Relaxed structures from a DFT study of the reaction Ga(CH3)3(g) → Ga(CH3)2* + CH3* (dissociative adsorption) at the two atoms of one dimer (bare As and bare As) on clean GaAs(001)-β2(2×4)

They can include metastable forms and reference structures, such as a clean host or a free molecule. Learned potentials proposed many of the starting structures, and made any amorphous part.

A slab (As56C3Ga45H33), relaxed in r2SCAN+rVV10 with the first 56 atoms held:
137
Lattice="15.9741 0 0 0 15.9741 0 0 0 27.5" pbc="T T F"
H 0.833 0 6
H 3.16 0 6
H 7.154 0 6
H 8.82 0 6
H 11.147 0 6
H 15.141 0 6
H 3.16 3.994 6
H 4.827 3.994 6
H 7.154 3.994 6
H 11.147 3.994 6
H 12.814 3.994 6
H 15.141 3.994 6
H 0.833 7.987 6
H 3.16 7.987 6
H 7.154 7.987 6
H 8.82 7.987 6
H 11.147 7.987 6
H 15.141 7.987 6
H 3.16 11.981 6
H 4.827 11.981 6
H 7.154 11.981 6
H 11.147 11.981 6
H 12.814 11.981 6
H 15.141 11.981 6
As 1.997 0 6.994
As 5.99 0 6.994
As 9.984 0 6.994
As 13.977 0 6.994
As 1.997 3.994 6.994
As 5.99 3.994 6.994
As 9.984 3.994 6.994
As 13.977 3.994 6.994
As 1.997 7.987 6.994
As 5.99 7.987 6.994
As 9.984 7.987 6.994
As 13.977 7.987 6.994
As 1.997 11.981 6.994
As 5.99 11.981 6.994
As 9.984 11.981 6.994
As 13.977 11.981 6.994
Ga 1.997 1.997 8.406
Ga 5.99 1.997 8.406
Ga 9.984 1.997 8.406
Ga 13.977 1.997 8.406
Ga 1.997 5.99 8.406
Ga 5.99 5.99 8.406
Ga 9.984 5.99 8.406
Ga 13.977 5.99 8.406
Ga 1.997 9.984 8.406
Ga 5.99 9.984 8.406
Ga 9.984 9.984 8.406
Ga 13.977 9.984 8.406
Ga 1.997 13.977 8.406
Ga 5.99 13.977 8.406
Ga 9.984 13.977 8.406
Ga 13.977 13.977 8.406
As 4.014 2.003 9.808
As 11.971 1.962 9.762
As 0.047 2.074 9.759
As 8.005 2.074 9.805
As 8.004 5.912 9.807
As 4.014 5.978 9.807
As 4.015 9.995 9.81
As 11.971 9.951 9.763
As 0.047 10.064 9.759
As 8.005 10.067 9.806
As 8.004 13.898 9.808
As 4.015 13.966 9.81
As 12.047 5.991 9.903
As 15.956 5.951 9.896
As 15.956 13.938 9.898
As 12.047 13.98 9.906
Ga 8.054 -0.001 11.082
Ga 8.052 7.991 11.075
Ga 12.329 0.074 11.237
Ga 15.787 0.104 11.164
Ga 4.074 7.984 11.153
Ga 12.334 8.059 11.23
Ga 15.786 8.091 11.159
Ga 4.078 15.971 11.161
Ga 12.204 3.89 11.268
Ga 15.918 3.92 11.348
Ga 4.097 3.99 11.281
Ga 8.049 3.992 11.346
Ga 12.207 11.879 11.273
Ga 4.102 11.982 11.291
Ga 15.921 11.908 11.353
Ga 8.05 11.981 11.352
As 10.147 0.003 12.432
As 1.948 7.996 12.447
As 10.15 7.989 12.423
As 1.951 0.005 12.453
As 6.082 7.983 12.466
As 6.086 15.968 12.474
As 14.079 0.737 12.818
As 14.035 3.275 12.813
As 2.088 3.983 12.756
As 6.058 3.989 12.835
As 10.086 3.986 12.765
As 14.079 8.719 12.816
As 14.037 11.257 12.817
As 2.093 11.978 12.767
As 10.085 11.991 12.774
As 6.063 11.986 12.851
Ga 2.679 1.848 13.821
Ga 9.464 1.856 13.813
Ga 2.664 6.132 13.796
Ga 9.475 6.128 13.798
Ga 2.671 9.834 13.824
Ga 9.507 9.85 13.807
Ga 2.677 14.127 13.816
Ga 9.47 14.132 13.836
Ga 6.072 1.796 14.102
Ga 6.067 6.181 14.094
Ga 6.032 9.782 14.093
Ga 6.081 14.185 14.128
As 8.003 9.184 15.537
As 4.13 1.256 15.613
As 8.019 1.281 15.614
As 4.117 6.713 15.592
As 8.023 6.689 15.61
As 4.115 9.22 15.618
As 4.125 14.72 15.618
As 8.026 14.75 15.638
H 9.807 12.067 16.087
H 6.422 12.056 16.221
H 10.713 10.974 17.148
C 9.881 11.682 17.108
C 6.493 11.808 17.285
H 5.613 11.222 17.556
Ga 8.181 10.857 17.712
H 10.133 12.532 17.749
H 6.453 12.754 17.834
H 9.071 8.917 19.164
H 7.301 8.966 19.227
C 8.204 9.579 19.207
H 8.252 10.125 20.153

A slab (As56C3Ga45H33), relaxed in r2SCAN+rVV10 with the first 56 atoms held:
137
Lattice="15.9741 0 0 0 15.9741 0 0 0 27.5" pbc="T T F"
H 0.833 0 6
H 3.16 0 6
H 7.154 0 6
H 8.82 0 6
H 11.147 0 6
H 15.141 0 6
H 3.16 3.994 6
H 4.827 3.994 6
H 7.154 3.994 6
H 11.147 3.994 6
H 12.814 3.994 6
H 15.141 3.994 6
H 0.833 7.987 6
H 3.16 7.987 6
H 7.154 7.987 6
H 8.82 7.987 6
H 11.147 7.987 6
H 15.141 7.987 6
H 3.16 11.981 6
H 4.827 11.981 6
H 7.154 11.981 6
H 11.147 11.981 6
H 12.814 11.981 6
H 15.141 11.981 6
As 1.997 0 6.994
As 5.99 0 6.994
As 9.984 0 6.994
As 13.977 0 6.994
As 1.997 3.994 6.994
As 5.99 3.994 6.994
As 9.984 3.994 6.994
As 13.977 3.994 6.994
As 1.997 7.987 6.994
As 5.99 7.987 6.994
As 9.984 7.987 6.994
As 13.977 7.987 6.994
As 1.997 11.981 6.994
As 5.99 11.981 6.994
As 9.984 11.981 6.994
As 13.977 11.981 6.994
Ga 1.997 1.997 8.406
Ga 5.99 1.997 8.406
Ga 9.984 1.997 8.406
Ga 13.977 1.997 8.406
Ga 1.997 5.99 8.406
Ga 5.99 5.99 8.406
Ga 9.984 5.99 8.406
Ga 13.977 5.99 8.406
Ga 1.997 9.984 8.406
Ga 5.99 9.984 8.406
Ga 9.984 9.984 8.406
Ga 13.977 9.984 8.406
Ga 1.997 13.977 8.406
Ga 5.99 13.977 8.406
Ga 9.984 13.977 8.406
Ga 13.977 13.977 8.406
As 4.012 2.006 9.806
As 11.973 1.967 9.762
As 0.049 2.075 9.762
As 8.005 2.086 9.807
As 8.003 5.905 9.804
As 4.013 5.979 9.81
As 11.971 9.94 9.763
As 4.007 10.007 9.798
As 8.011 10.048 9.807
As 0.049 10.054 9.765
As 8.004 13.897 9.804
As 4.014 13.974 9.809
As 12.046 5.989 9.916
As 15.957 5.951 9.901
As 15.957 13.939 9.899
As 12.049 13.976 9.902
Ga 8.062 0.005 11.066
Ga 4.054 7.999 11.134
Ga 8.099 7.967 11.085
Ga 4.078 0.004 11.16
Ga 12.333 0.072 11.224
Ga 15.78 0.104 11.164
Ga 15.765 8.084 11.172
Ga 12.151 3.878 11.302
Ga 4.101 3.989 11.281
Ga 12.275 8.064 11.265
Ga 12.204 11.871 11.261
Ga 15.91 11.905 11.346
Ga 4.097 11.989 11.28
Ga 8.061 11.972 11.334
Ga 15.897 3.921 11.351
Ga 8.079 4.003 11.358
As 6.079 8.059 12.403
As 10.153 15.96 12.415
As 1.951 0.01 12.454
As 6.092 0.01 12.462
As 10.126 7.913 12.483
As 1.951 7.989 12.472
As 14.074 0.732 12.819
As 14.025 3.271 12.817
As 2.094 3.973 12.769
As 6.067 3.983 12.821
As 10.064 4 12.791
As 14.063 8.721 12.823
As 14.032 11.26 12.813
As 2.088 11.981 12.758
As 6.066 12.002 12.823
As 10.092 11.963 12.763
Ga 2.694 1.837 13.832
Ga 9.501 1.847 13.791
Ga 2.665 6.113 13.808
Ga 2.675 9.849 13.814
Ga 9.49 9.822 13.787
Ga 2.678 14.128 13.804
Ga 9.476 14.106 13.788
Ga 6.068 6.224 13.937
Ga 6.096 1.787 14.114
Ga 6.076 9.82 14.077
Ga 6.085 14.187 14.094
Ga 10.111 6.103 14.17
H 12.587 5.971 14.753
C 11.683 6.117 15.346
As 8.002 6.805 15.374
As 4.17 6.781 15.547
As 4.147 1.238 15.622
As 8.057 1.234 15.599
As 4.144 9.276 15.599
As 8.014 9.286 15.59
As 4.136 14.706 15.599
As 8.039 14.699 15.597
H 11.753 7.073 15.867
H 11.61 5.314 16.08
H 6.004 3.828 16.333
Ga 6.487 6.159 17.236
C 6.27 4.223 17.314
H 7.204 3.751 17.623
H 5.485 3.949 18.02
H 6.055 8.533 18.085
C 6.177 7.558 18.555
H 5.286 7.329 19.141
H 7.04 7.605 19.224
